Relaxed structures from a DFT study of the C11b MoSi2(110) / 11.3 C atoms per nm² / C11b MoSi2(110) junction

They can include metastable forms and reference structures, such as a clean host or a free molecule. Learned potentials proposed many of the starting structures, and made any amorphous part.

The stack (C8Mo42Si84), relaxed in r2SCAN under constraints:
134
Lattice="9.0347 0 0 4.4961 7.8366 0 0 0 37" pbc="T T F"
Si 1.114 0.645 6.5
Si 5.632 0.645 6.5
Mo 3.383 1.959 6.5
Mo 7.9 1.959 6.5
Si 5.651 3.273 6.5
Si 10.168 3.273 6.5
Si 3.362 4.564 6.5
Si 7.88 4.564 6.5
Mo 5.631 5.877 6.5
Mo 10.148 5.877 6.5
Si 7.899 7.191 6.5
Si 12.417 7.191 6.5
Mo 0 0 8.764
Mo 4.517 0 8.764
Si 2.268 1.314 8.764
Si 6.786 1.314 8.764
Si 4.497 2.604 8.764
Si 9.014 2.604 8.764
Mo 2.248 3.918 8.764
Mo 6.765 3.918 8.764
Si 4.516 5.232 8.764
Si 9.034 5.232 8.764
Si 6.745 6.523 8.764
Si 11.262 6.523 8.764
Si 1.112 0.643 11.024
Si 5.632 0.647 11.027
Mo 3.383 1.961 11.022
Mo 7.897 1.957 11.032
Si 5.652 3.272 11.035
Si 10.164 3.275 11.014
Si 3.371 4.57 11.008
Si 7.873 4.561 11.03
Mo 5.634 5.878 11.038
Mo 10.148 5.878 11.021
Si 7.899 7.192 11.024
Si 12.416 7.191 11.017
Mo 11.282 3.938 13.242
Mo 4.519 0.009 13.282
Si 2.265 1.318 13.267
Si 6.774 1.302 13.329
Si 4.498 2.613 13.306
Si 9.007 2.591 13.269
Mo 6.76 3.921 13.34
Si 4.52 5.215 13.316
Si 9.002 5.26 13.275
Si 6.755 6.51 13.306
Si 11.279 6.541 13.284
Mo 4.5 7.822 13.32
Si 10.063 3.503 15.315
Si 1.246 0.428 15.444
Mo 3.375 1.934 15.462
Si 3.326 4.587 15.542
Mo 10.158 5.923 15.464
Si 7.928 7.184 15.548
Si 5.579 0.703 15.566
Mo 7.928 1.932 15.575
Si 5.598 3.211 15.63
Si 7.9 4.559 15.622
Si 12.422 7.081 15.608
Mo 5.631 5.863 15.657
C 1.231 2.022 16.328
C 8.072 1.471 17.625
C 10.295 5.69 17.618
C 10.287 2.262 17.732
Mo 6.638 0.002 17.769
Si 4.37 1.241 17.766
Si 7.297 5.311 17.847
Si 4.463 6.488 17.842
Si 6.595 2.645 17.869
Mo 4.185 3.884 17.887
C 11.191 4.64 18.098
C 2.161 3.236 18.206
C 9.031 5.849 18.361
C 9.188 1.778 18.459
Mo 4.403 0.001 20.025
Mo 6.641 3.941 20.025
Si 4.402 5.273 20.05
Si 6.612 6.596 20.036
Mo 13.449 7.83 20.025
Si 6.619 1.3 20.065
Si 4.44 2.535 20.059
Si 8.927 2.708 20.098
Si 8.972 5.125 20.073
Si 11.232 6.5 20.078
Si 2.22 1.278 20.185
Mo 11.255 3.906 20.215
Si 5.541 0.625 22.288
Si 1.023 0.657 22.33
Mo 7.806 1.975 22.292
Si 5.562 3.28 22.31
Si 7.78 4.581 22.313
Mo 5.552 5.894 22.303
Mo 10.065 5.869 22.32
Si 7.825 7.175 22.298
Si 12.327 7.207 22.288
Mo 3.326 1.95 22.353
Si 10.093 3.256 22.363
Si 3.32 4.574 22.372
Mo 8.953 0.004 24.578
Si 2.191 1.311 24.595
Si 6.702 1.313 24.579
Si 4.423 2.601 24.597
Si 8.926 2.606 24.59
Mo 6.684 3.919 24.581
Mo 11.204 3.922 24.597
Si 4.442 5.24 24.599
Si 8.954 5.233 24.585
Si 6.667 6.526 24.58
Si 11.182 6.527 24.581
Mo 8.935 7.832 24.588
Si 1.034 0.647 26.848
Si 5.551 0.647 26.848
Mo 3.303 1.961 26.848
Mo 7.82 1.961 26.848
Si 5.571 3.275 26.848
Si 10.088 3.275 26.848
Si 3.282 4.565 26.848
Si 7.8 4.565 26.848
Mo 5.551 5.879 26.848
Mo 10.068 5.879 26.848
Si 7.819 7.193 26.848
Si 12.336 7.193 26.848
Mo 4.437 0.002 29.112
Mo 8.955 0.002 29.112
Si 2.188 1.315 29.112
Si 6.706 1.315 29.112
Si 4.417 2.606 29.112
Si 8.934 2.606 29.112
Mo 6.685 3.92 29.112
Mo 11.203 3.92 29.112
Si 4.436 5.234 29.112
Si 8.954 5.234 29.112
Si 6.665 6.524 29.112
Si 11.182 6.524 29.112

The stack (C8Mo43Si86), relaxed in r2SCAN under constraints:
137
Lattice="9.0347 0 0 4.4961 7.8366 0 0 0 37" pbc="T T F"
Si 1.114 0.645 6.5
Si 5.632 0.645 6.5
Mo 3.383 1.959 6.5
Mo 7.9 1.959 6.5
Si 5.651 3.273 6.5
Si 10.168 3.273 6.5
Si 3.362 4.564 6.5
Si 7.88 4.564 6.5
Mo 5.631 5.877 6.5
Mo 10.148 5.877 6.5
Si 7.899 7.191 6.5
Si 12.417 7.191 6.5
Mo 0 0 8.764
Mo 4.517 0 8.764
Si 2.268 1.314 8.764
Si 6.786 1.314 8.764
Si 4.497 2.604 8.764
Si 9.014 2.604 8.764
Mo 2.248 3.918 8.764
Mo 6.765 3.918 8.764
Si 4.516 5.232 8.764
Si 9.034 5.232 8.764
Si 6.745 6.523 8.764
Si 11.262 6.523 8.764
Si 1.117 0.645 11.017
Si 5.624 0.644 11.016
Mo 3.381 1.962 11.037
Mo 7.899 1.958 11.029
Si 5.649 3.273 11.026
Si 10.17 3.277 11.018
Si 3.361 4.562 11.022
Si 7.875 4.561 11.027
Mo 5.633 5.875 11.032
Mo 10.146 5.875 11.039
Si 7.898 7.189 11.02
Si 12.416 7.189 11.008
Si 6.772 1.311 13.239
Mo 0.011 0.006 13.281
Mo 4.506 0.009 13.302
Si 2.271 1.319 13.271
Si 4.484 2.605 13.316
Si 9.005 2.599 13.272
Mo 2.254 3.914 13.323
Mo 6.765 3.906 13.311
Si 4.533 5.241 13.276
Si 9.023 5.225 13.286
Si 6.758 6.522 13.292
Si 11.275 6.531 13.279
Si 1.111 0.597 15.498
Si 5.642 0.61 15.509
Mo 7.863 1.918 15.525
Si 10.089 3.357 15.515
Si 3.446 4.605 15.505
Mo 5.7 5.886 15.546
Mo 10.136 5.933 15.471
Si 12.406 7.206 15.535
Si 5.629 3.243 15.598
Si 7.889 4.58 15.588
Si 7.918 7.17 15.602
Mo 3.368 2.008 15.678
C 11.979 5.884 17.034
C 1.796 2.856 17.216
C 4.78 2.352 17.391
Si 8.941 2.409 17.59
Si 6.822 6.45 17.849
Mo 4.488 7.813 17.846
Mo 4.485 0.198 17.878
Si 2.189 1.132 17.92
Si 6.747 1.236 17.858
Mo 6.564 3.846 17.911
Si 4.558 5.347 17.95
Si 10.4 6.073 17.968
C 11.096 3.711 18.292
C 4.496 3.15 18.494
C 8.615 3.821 18.739
C 3.321 3.893 18.881
C 9.986 4.426 18.891
Si 1.119 0.759 20.175
Si 5.638 0.755 20.243
Mo 3.413 2.112 20.247
Mo 7.904 2.127 20.191
Mo 5.662 5.996 20.245
Si 7.906 7.343 20.199
Si 12.389 7.373 20.192
Si 5.67 3.393 20.327
Si 7.855 4.789 20.298
Mo 10.146 6.059 20.414
Si 3.4 4.908 20.45
Si 10.153 3.332 20.556
Mo 4.519 0.159 22.532
Mo 9.047 0.165 22.492
Si 6.789 1.47 22.525
Mo 6.787 4.066 22.548
Si 6.763 6.682 22.529
Si 2.29 1.447 22.552
Si 4.514 2.749 22.555
Si 8.993 2.749 22.627
Mo 11.316 4.063 22.567
Si 4.567 5.392 22.595
Si 9.037 5.386 22.59
Si 11.292 6.694 22.569
Si 1.13 0.796 24.815
Si 5.644 0.794 24.812
Mo 3.396 2.113 24.803
Mo 7.912 2.106 24.807
Si 5.667 3.424 24.826
Si 10.186 3.426 24.846
Si 3.383 4.721 24.846
Si 7.892 4.719 24.836
Mo 5.65 6.039 24.801
Mo 10.169 6.03 24.808
Si 7.918 7.348 24.817
Si 12.437 7.351 24.82
Mo 4.532 0.155 27.08
Mo 9.05 0.155 27.08
Si 2.284 1.469 27.08
Si 6.801 1.469 27.08
Si 4.512 2.76 27.08
Si 9.029 2.76 27.08
Mo 6.78 4.074 27.08
Mo 11.298 4.074 27.08
Si 4.532 5.387 27.08
Si 9.049 5.387 27.08
Si 6.76 6.678 27.08
Si 11.277 6.678 27.08
Si 1.129 0.801 29.344
Si 5.647 0.801 29.344
Mo 3.398 2.115 29.344
Mo 7.915 2.115 29.344
Si 5.666 3.428 29.344
Si 10.184 3.428 29.344
Si 3.377 4.719 29.344
Si 7.895 4.719 29.344
Mo 5.646 6.033 29.344
Mo 10.163 6.033 29.344
Si 7.914 7.347 29.344
Si 12.432 7.347 29.344

The stack (C8Mo43Si86), relaxed in r2SCAN under constraints:
137
Lattice="9.0347 0 0 4.4961 7.8366 0 0 0 37" pbc="T T F"
Si 1.114 0.645 6.5
Si 5.632 0.645 6.5
Mo 3.383 1.959 6.5
Mo 7.9 1.959 6.5
Si 5.651 3.273 6.5
Si 10.168 3.273 6.5
Si 3.362 4.564 6.5
Si 7.88 4.564 6.5
Mo 5.631 5.877 6.5
Mo 10.148 5.877 6.5
Si 7.899 7.191 6.5
Si 12.417 7.191 6.5
Mo 0 0 8.764
Mo 4.517 0 8.764
Si 2.268 1.314 8.764
Si 6.786 1.314 8.764
Si 4.497 2.604 8.764
Si 9.014 2.604 8.764
Mo 2.248 3.918 8.764
Mo 6.765 3.918 8.764
Si 4.516 5.232 8.764
Si 9.034 5.232 8.764
Si 6.745 6.523 8.764
Si 11.262 6.523 8.764
Si 1.115 0.648 11.029
Si 5.635 0.647 11.026
Mo 3.382 1.96 11.029
Mo 7.899 1.96 11.032
Si 5.656 3.27 11.029
Si 10.165 3.267 11.019
Si 3.356 4.559 11.013
Si 7.882 4.563 11.021
Mo 5.633 5.879 11.022
Mo 10.149 5.875 11.033
Si 7.901 7.195 11.023
Si 12.413 7.195 11.025
Si 4.529 5.237 13.217
Mo 4.518 0.011 13.294
Mo 9.03 0.003 13.293
Si 2.264 1.314 13.311
Si 6.788 1.31 13.315
Si 4.506 2.596 13.288
Si 8.997 2.595 13.295
Mo 2.237 3.896 13.3
Mo 6.763 3.91 13.303
Si 9.023 5.226 13.291
Si 6.751 6.531 13.266
Si 11.268 6.526 13.298
Si 3.459 4.574 15.348
Mo 5.59 5.872 15.485
Mo 10.19 5.879 15.489
Si 7.893 7.169 15.518
Si 1.116 0.635 15.571
Si 5.615 0.612 15.587
Mo 3.381 1.937 15.566
Mo 7.911 1.948 15.63
Si 5.707 3.22 15.562
Si 10.098 3.27 15.564
Si 7.919 4.597 15.628
Si 12.387 7.158 15.566
C 3.094 3.707 17.182
C 10.726 4.203 17.219
C 7.961 5.091 17.437
Si 4.592 4.921 17.593
Si 2.211 0.99 17.824
Si 11.012 6.233 17.784
Si 6.72 6.375 17.828
Mo 4.527 7.759 17.788
Si 6.676 1.042 17.866
C 3.429 2.478 17.851
Mo 8.99 7.74 17.933
Si 8.776 2.302 18.022
Mo 6.559 3.483 18.096
C 4.706 2.067 18.343
C 9.901 3.844 18.422
C 8.615 4.516 18.503
C 3.59 6.015 18.692
Mo 3.239 1.671 20.139
Mo 5.425 5.576 20.135
Si 7.717 6.894 20.147
Si 5.499 0.253 20.232
Si 0.952 0.367 20.203
Si 5.444 2.909 20.19
Si 10.032 2.896 20.236
Mo 9.87 5.45 20.201
Mo 7.722 1.595 20.257
Si 7.633 4.235 20.265
Si 12.155 6.875 20.304
Si 3.183 4.23 20.411
Si 6.541 6.202 22.447
Mo 8.806 7.51 22.445
Si 2.072 0.978 22.493
Si 6.577 0.986 22.504
Si 4.296 2.267 22.487
Si 8.801 2.275 22.497
Mo 6.539 3.593 22.48
Mo 11.069 3.578 22.513
Si 4.318 4.914 22.516
Si 8.813 4.893 22.485
Si 11.045 6.175 22.507
Mo 4.302 7.5 22.458
Mo 3.176 1.619 24.735
Mo 7.691 1.623 24.737
Mo 5.425 5.547 24.739
Mo 9.933 5.545 24.739
Si 0.907 0.309 24.756
Si 5.42 0.308 24.757
Si 5.442 2.94 24.76
Si 9.957 2.936 24.775
Si 3.154 4.228 24.765
Si 7.667 4.232 24.755
Si 7.691 6.855 24.75
Si 12.212 6.86 24.758
Si 2.059 0.98 27.012
Si 6.577 0.98 27.012
Si 4.288 2.271 27.012
Si 8.805 2.271 27.012
Mo 6.556 3.584 27.012
Mo 11.074 3.584 27.012
Si 4.307 4.898 27.012
Si 8.825 4.898 27.012
Si 6.536 6.189 27.012
Si 11.053 6.189 27.012
Mo 8.804 7.503 27.012
Mo 13.322 7.503 27.012
Si 0.905 0.312 29.276
Si 5.422 0.312 29.276
Mo 3.174 1.625 29.276
Mo 7.691 1.625 29.276
Si 5.442 2.939 29.276
Si 9.959 2.939 29.276
Si 3.153 4.23 29.276
Si 7.67 4.23 29.276
Mo 5.422 5.544 29.276
Mo 9.939 5.544 29.276
Si 7.69 6.857 29.276
Si 12.207 6.857 29.276

The stack (C8Mo42Si84), relaxed in r2SCAN under constraints:
134
Lattice="9.0347 0 0 4.4961 7.8366 0 0 0 37" pbc="T T F"
Si 1.114 0.645 6.5
Si 5.632 0.645 6.5
Mo 3.383 1.959 6.5
Mo 7.9 1.959 6.5
Si 5.651 3.273 6.5
Si 10.168 3.273 6.5
Si 3.362 4.564 6.5
Si 7.88 4.564 6.5
Mo 5.631 5.877 6.5
Mo 10.148 5.877 6.5
Si 7.899 7.191 6.5
Si 12.417 7.191 6.5
Mo 0 0 8.764
Mo 4.517 0 8.764
Si 2.268 1.314 8.764
Si 6.786 1.314 8.764
Si 4.497 2.604 8.764
Si 9.014 2.604 8.764
Mo 2.248 3.918 8.764
Mo 6.765 3.918 8.764
Si 4.516 5.232 8.764
Si 9.034 5.232 8.764
Si 6.745 6.523 8.764
Si 11.262 6.523 8.764
Si 1.11 0.644 11.038
Si 5.633 0.648 11.026
Mo 3.383 1.961 11.022
Mo 7.897 1.965 11.028
Si 5.652 3.274 11.024
Si 10.168 3.272 11.025
Si 3.365 4.564 11.025
Si 7.877 4.562 11.03
Mo 5.633 5.873 11.033
Mo 10.149 5.876 11.02
Si 7.894 7.19 11.011
Si 12.42 7.192 11.023
Si 2.273 1.316 13.28
Si 6.797 1.314 13.292
Si 4.508 2.608 13.283
Si 9.003 2.591 13.313
Mo 2.246 3.914 13.287
Mo 6.762 3.918 13.329
Si 4.518 5.246 13.308
Si 9.037 5.229 13.265
Si 6.742 6.532 13.313
Si 11.273 6.516 13.274
Mo 9.018 7.828 13.261
Mo 13.528 7.836 13.295
Si 5.602 0.63 15.439
Si 1.188 0.648 15.519
Mo 3.399 1.956 15.463
Si 10.188 3.198 15.504
Si 3.378 4.61 15.511
Si 7.894 4.689 15.467
Mo 10.135 5.89 15.497
Mo 7.9 1.924 15.625
Si 5.657 3.157 15.617
Mo 5.604 5.907 15.575
Si 7.944 7.222 15.599
Si 12.283 7.229 15.649
C 7.815 0.3 17.414
C 6.815 2.987 17.396
Mo 9.004 3.884 17.598
Si 2.338 2.62 17.683
Mo 4.487 3.901 17.7
Si 6.743 5.013 17.687
Si 11.261 5.102 17.716
Si 9.05 6.471 17.732
Mo 2.346 0.025 17.756
Si 9.253 1.363 17.767
Si 4.517 6.644 17.782
C 6.807 0.614 18.468
C 6.427 2.081 18.553
C 4.955 2.144 18.681
C 10.022 7.676 18.784
C 4.446 0.849 18.922
C 11.155 7.575 19.72
Si 7.831 3.016 19.85
Mo 1.15 1.963 19.926
Si 10.038 4.562 19.932
Mo 7.702 5.644 19.888
Mo 12.349 5.783 19.914
Si 5.409 7.267 19.939
Si 3.328 3.28 19.965
Si 5.506 4.642 20.008
Si 3.152 0.376 20.086
Si 8.883 1.221 21.988
Si 8.938 6.448 22.001
Si 6.622 2.489 22.123
Si 11.154 5.157 22.133
Mo 11.169 7.742 22.119
Si 4.477 1.245 22.174
Si 2.142 2.533 22.21
Mo 4.4 3.847 22.19
Mo 8.891 3.809 22.157
Si 6.685 5.131 22.191
Si 4.391 6.475 22.169
Mo 6.655 7.764 22.206
Si 3.289 0.561 24.406
Si 7.787 0.565 24.356
Mo 5.542 1.877 24.432
Mo 10.052 1.872 24.429
Si 3.284 3.182 24.43
Si 7.802 3.173 24.382
Si 5.531 4.482 24.426
Si 10.026 4.48 24.394
Mo 7.792 5.798 24.424
Mo 12.302 5.787 24.403
Si 5.526 7.11 24.424
Si 10.05 7.104 24.353
Si 4.425 1.227 26.67
Si 8.942 1.227 26.67
Si 2.136 2.518 26.67
Si 6.653 2.518 26.67
Mo 4.404 3.832 26.67
Mo 8.922 3.832 26.67
Si 6.673 5.146 26.67
Si 11.19 5.146 26.67
Si 4.384 6.436 26.67
Si 8.901 6.436 26.67
Mo 6.652 7.75 26.67
Mo 11.17 7.75 26.67
Si 3.271 0.559 28.934
Si 7.788 0.559 28.934
Mo 5.539 1.873 28.934
Mo 10.056 1.873 28.934
Si 3.29 3.187 28.934
Si 7.807 3.187 28.934
Si 5.519 4.477 28.934
Si 10.036 4.477 28.934
Mo 7.787 5.791 28.934
Mo 12.304 5.791 28.934
Si 5.538 7.105 28.934
Si 10.055 7.105 28.934

The stack (C8Mo40Si80), relaxed in r2SCAN under constraints:
128
Lattice="9.0347 0 0 4.4961 7.8366 0 0 0 37" pbc="T T F"
Si 1.114 0.645 6.5
Si 5.632 0.645 6.5
Mo 3.383 1.959 6.5
Mo 7.9 1.959 6.5
Si 5.651 3.273 6.5
Si 10.168 3.273 6.5
Si 3.362 4.564 6.5
Si 7.88 4.564 6.5
Mo 5.631 5.877 6.5
Mo 10.148 5.877 6.5
Si 7.899 7.191 6.5
Si 12.417 7.191 6.5
Mo 0 0 8.764
Mo 4.517 0 8.764
Si 2.268 1.314 8.764
Si 6.786 1.314 8.764
Si 4.497 2.604 8.764
Si 9.014 2.604 8.764
Mo 2.248 3.918 8.764
Mo 6.765 3.918 8.764
Si 4.516 5.232 8.764
Si 9.034 5.232 8.764
Si 6.745 6.523 8.764
Si 11.262 6.523 8.764
Si 1.118 0.65 11.009
Si 5.635 0.65 11.009
Mo 3.381 1.964 11.029
Mo 7.899 1.964 11.029
Si 5.651 3.276 11.038
Si 10.168 3.276 11.038
Si 3.363 4.56 11.038
Si 7.88 4.56 11.038
Mo 5.632 5.872 11.029
Mo 10.149 5.872 11.029
Si 7.896 7.186 11.009
Si 12.413 7.186 11.009
Mo 0 0 13.253
Mo 4.517 0 13.253
Si 2.257 1.303 13.285
Si 6.774 1.303 13.285
Si 4.481 2.591 13.295
Si 8.998 2.591 13.295
Mo 2.248 3.918 13.345
Mo 6.765 3.918 13.345
Si 4.532 5.245 13.295
Si 9.049 5.245 13.295
Si 6.757 6.534 13.285
Si 11.274 6.534 13.285
Si 1.019 0.723 15.483
Si 5.536 0.723 15.483
Mo 3.319 1.943 15.539
Mo 7.836 1.943 15.539
Mo 5.694 5.894 15.539
Mo 10.212 5.894 15.539
Si 7.994 7.113 15.483
Si 12.512 7.113 15.483
Si 5.504 3.222 15.562
Si 10.021 3.222 15.562
Si 3.509 4.615 15.562
Si 8.027 4.615 15.562
C 2.998 0.256 17.044
C 7.515 0.256 17.044
C 2.137 3.165 17.044
C 6.654 3.165 17.044
C 6.876 4.672 17.044
C 11.394 4.672 17.044
C 6.015 7.58 17.044
C 10.532 7.58 17.044
Mo 3.319 1.943 18.549
Mo 7.836 1.943 18.549
Si 5.504 3.222 18.527
Si 10.021 3.222 18.527
Si 3.509 4.614 18.527
Si 8.027 4.614 18.527
Mo 5.694 5.894 18.549
Mo 10.211 5.894 18.549
Si 1.019 0.723 18.606
Si 5.536 0.723 18.606
Si 7.994 7.113 18.606
Si 12.512 7.113 18.606
Mo 2.248 3.918 20.744
Mo 6.765 3.918 20.744
Mo 0 0 20.836
Mo 4.517 0 20.836
Si 2.257 1.303 20.804
Si 6.774 1.303 20.804
Si 4.481 2.591 20.793
Si 8.998 2.591 20.793
Si 4.532 5.245 20.793
Si 9.049 5.245 20.793
Si 6.756 6.534 20.804
Si 11.274 6.534 20.804
Si 1.118 0.65 23.079
Si 5.635 0.65 23.079
Mo 3.381 1.964 23.06
Mo 7.899 1.964 23.06
Si 5.651 3.276 23.05
Si 10.168 3.276 23.05
Si 3.363 4.56 23.05
Si 7.88 4.56 23.05
Mo 5.632 5.872 23.06
Mo 10.149 5.872 23.06
Si 7.896 7.186 23.079
Si 12.413 7.186 23.079
Mo 0 0 25.325
Mo 4.517 0 25.325
Si 2.268 1.314 25.325
Si 6.786 1.314 25.325
Si 4.497 2.604 25.325
Si 9.014 2.604 25.325
Mo 2.248 3.918 25.325
Mo 6.765 3.918 25.325
Si 4.517 5.232 25.325
Si 9.034 5.232 25.325
Si 6.745 6.523 25.325
Si 11.262 6.523 25.325
Si 1.114 0.645 27.589
Si 5.632 0.645 27.589
Mo 3.383 1.959 27.589
Mo 7.9 1.959 27.589
Si 5.651 3.273 27.589
Si 10.169 3.273 27.589
Si 3.362 4.564 27.589
Si 7.88 4.564 27.589
Mo 5.631 5.877 27.589
Mo 10.148 5.877 27.589
Si 7.899 7.191 27.589
Si 12.417 7.191 27.589

One of the parted halves (CMo20Si40), relaxed in r2SCAN with the first 24 atoms held:
61
Lattice="9.0347 0 0 4.4961 7.8366 0 0 0 37" pbc="T T F"
Si 1.114 0.645 6.5
Si 5.632 0.645 6.5
Mo 3.383 1.959 6.5
Mo 7.9 1.959 6.5
Si 5.651 3.273 6.5
Si 10.168 3.273 6.5
Si 3.362 4.564 6.5
Si 7.88 4.564 6.5
Mo 5.631 5.877 6.5
Mo 10.148 5.877 6.5
Si 7.899 7.191 6.5
Si 12.417 7.191 6.5
Mo 0 0 8.764
Mo 4.517 0 8.764
Si 2.268 1.314 8.764
Si 6.786 1.314 8.764
Si 4.497 2.604 8.764
Si 9.014 2.604 8.764
Mo 2.248 3.918 8.764
Mo 6.765 3.918 8.764
Si 4.516 5.232 8.764
Si 9.034 5.232 8.764
Si 6.745 6.523 8.764
Si 11.262 6.523 8.764
Si 1.116 0.647 11.032
Si 5.637 0.649 11.036
Mo 3.381 1.96 11.012
Mo 7.897 1.955 11.016
Si 5.647 3.267 11.028
Si 10.157 3.27 11.033
Si 3.366 4.57 11.028
Si 7.89 4.567 11.033
Mo 5.632 5.877 11.012
Mo 10.151 5.881 11.016
Si 7.897 7.19 11.032
Si 12.41 7.188 11.036
Mo 4.511 0.01 13.271
Si 2.254 1.314 13.292
Si 6.779 1.311 13.325
Si 4.491 2.612 13.295
Si 9.011 2.596 13.32
Mo 6.774 3.914 13.257
Mo 11.273 3.923 13.257
Si 4.521 5.224 13.295
Si 9.036 5.24 13.32
Si 6.758 6.523 13.292
Si 11.267 6.525 13.325
Mo 4.501 7.827 13.271
Mo 3.309 1.992 15.431
Mo 5.702 5.844 15.431
Mo 7.84 1.907 15.484
Si 5.636 3.308 15.539
Si 10.12 3.327 15.527
Si 3.375 4.529 15.539
Si 7.926 4.509 15.528
Mo 10.206 5.93 15.484
Si 1.146 0.611 15.562
Si 5.405 0.795 15.625
Si 12.641 7.042 15.626
Si 7.865 7.226 15.562
C 6.775 0 16.431

One of the parted halves (C7Mo23Si46), relaxed in r2SCAN with the first 24 atoms held:
76
Lattice="9.0347 0 0 4.4961 7.8366 0 0 0 37" pbc="T T F"
Mo 4.563 0.125 27.037
Mo 9.08 0.125 27.037
Si 2.314 1.439 27.037
Si 6.831 1.439 27.037
Si 4.542 2.73 27.037
Si 9.06 2.73 27.037
Mo 6.811 4.043 27.037
Mo 11.328 4.043 27.037
Si 4.562 5.357 27.037
Si 9.079 5.357 27.037
Si 6.79 6.648 27.037
Si 11.308 6.648 27.037
Si 1.16 0.77 29.301
Si 5.677 0.77 29.301
Mo 3.428 2.084 29.301
Mo 7.945 2.084 29.301
Si 5.697 3.398 29.301
Si 10.214 3.398 29.301
Si 3.408 4.689 29.301
Si 7.925 4.689 29.301
Mo 5.676 6.003 29.301
Mo 10.193 6.003 29.301
Si 7.945 7.316 29.301
Si 12.462 7.316 29.301
C 2.355 3.473 17.19
C 10.039 3.734 17.181
C 2.233 0.229 17.27
C 4.769 3.684 17.336
C 3.486 4.322 17.278
C 5.18 2.379 17.475
Si 8.748 2.559 17.751
Si 9.023 5.131 17.844
Si 12.132 6.108 17.821
Si 6.764 1.302 17.934
C 10.327 6.472 17.939
Mo 0.266 0.187 18.004
Si 6.792 6.399 18.044
Mo 4.502 0.195 18.088
Si 2.519 1.842 18.069
Mo 6.693 3.925 18.102
Si 1.165 0.781 20.243
Si 5.673 0.829 20.218
Si 3.41 4.62 20.226
Si 7.953 4.673 20.204
Mo 10.211 6.009 20.176
Si 7.91 7.308 20.245
Si 12.503 7.299 20.183
Mo 7.953 2.077 20.253
Si 5.644 3.42 20.271
Si 10.234 3.399 20.307
Mo 5.694 6.014 20.308
Mo 3.389 2.054 20.398
Mo 4.578 0.099 22.51
Mo 9.07 0.123 22.534
Si 2.297 1.425 22.522
Si 6.834 1.433 22.485
Si 4.555 2.733 22.542
Si 9.055 2.73 22.505
Mo 6.81 4.033 22.529
Mo 11.319 4.061 22.54
Si 4.55 5.354 22.5
Si 9.074 5.353 22.486
Si 6.784 6.638 22.485
Si 11.319 6.647 22.474
Si 1.159 0.769 24.771
Si 5.683 0.769 24.761
Mo 3.426 2.08 24.791
Mo 7.944 2.084 24.787
Si 5.696 3.396 24.771
Si 10.207 3.396 24.771
Si 3.413 4.694 24.774
Si 7.93 4.693 24.767
Mo 5.676 6.002 24.788
Mo 10.192 6.003 24.787
Si 7.941 7.311 24.76
Si 12.454 7.313 24.763

One of the parted halves (C2Mo20Si40), relaxed in r2SCAN with the first 24 atoms held:
62
Lattice="9.0347 0 0 4.4961 7.8366 0 0 0 37" pbc="T T F"
Si 1.114 0.645 6.5
Si 5.632 0.645 6.5
Mo 3.383 1.959 6.5
Mo 7.9 1.959 6.5
Si 5.651 3.273 6.5
Si 10.168 3.273 6.5
Si 3.362 4.564 6.5
Si 7.88 4.564 6.5
Mo 5.631 5.877 6.5
Mo 10.148 5.877 6.5
Si 7.899 7.191 6.5
Si 12.417 7.191 6.5
Mo 0 0 8.764
Mo 4.517 0 8.764
Si 2.268 1.314 8.764
Si 6.786 1.314 8.764
Si 4.497 2.604 8.764
Si 9.014 2.604 8.764
Mo 2.248 3.918 8.764
Mo 6.765 3.918 8.764
Si 4.516 5.232 8.764
Si 9.034 5.232 8.764
Si 6.745 6.523 8.764
Si 11.262 6.523 8.764
Si 1.114 0.648 11.033
Si 5.631 0.648 11.033
Mo 3.377 1.961 11.015
Mo 7.894 1.961 11.015
Si 5.644 3.271 11.031
Si 10.162 3.271 11.031
Si 3.368 4.568 11.03
Si 7.885 4.568 11.03
Mo 5.635 5.878 11.015
Mo 10.153 5.878 11.015
Si 7.899 7.191 11.033
Si 12.416 7.191 11.033
Mo 4.516 0.003 13.269
Mo 9.033 0.003 13.269
Si 2.256 1.31 13.301
Si 6.773 1.311 13.301
Si 4.489 2.61 13.306
Si 9.007 2.61 13.305
Mo 6.764 3.921 13.269
Mo 11.281 3.921 13.269
Si 4.521 5.232 13.305
Si 9.038 5.233 13.306
Si 6.755 6.532 13.301
Si 11.272 6.532 13.301
Mo 3.268 1.936 15.466
Mo 7.786 1.935 15.466
Si 5.618 3.353 15.543
Si 10.135 3.353 15.543
Si 3.391 4.492 15.543
Si 7.909 4.493 15.543
Mo 5.741 5.91 15.466
Mo 10.258 5.909 15.466
Si 0.928 0.863 15.589
Si 5.446 0.864 15.591
Si 8.081 6.983 15.591
Si 12.597 6.981 15.589
C 2.256 0.005 16.399
C 6.775 0.006 16.399
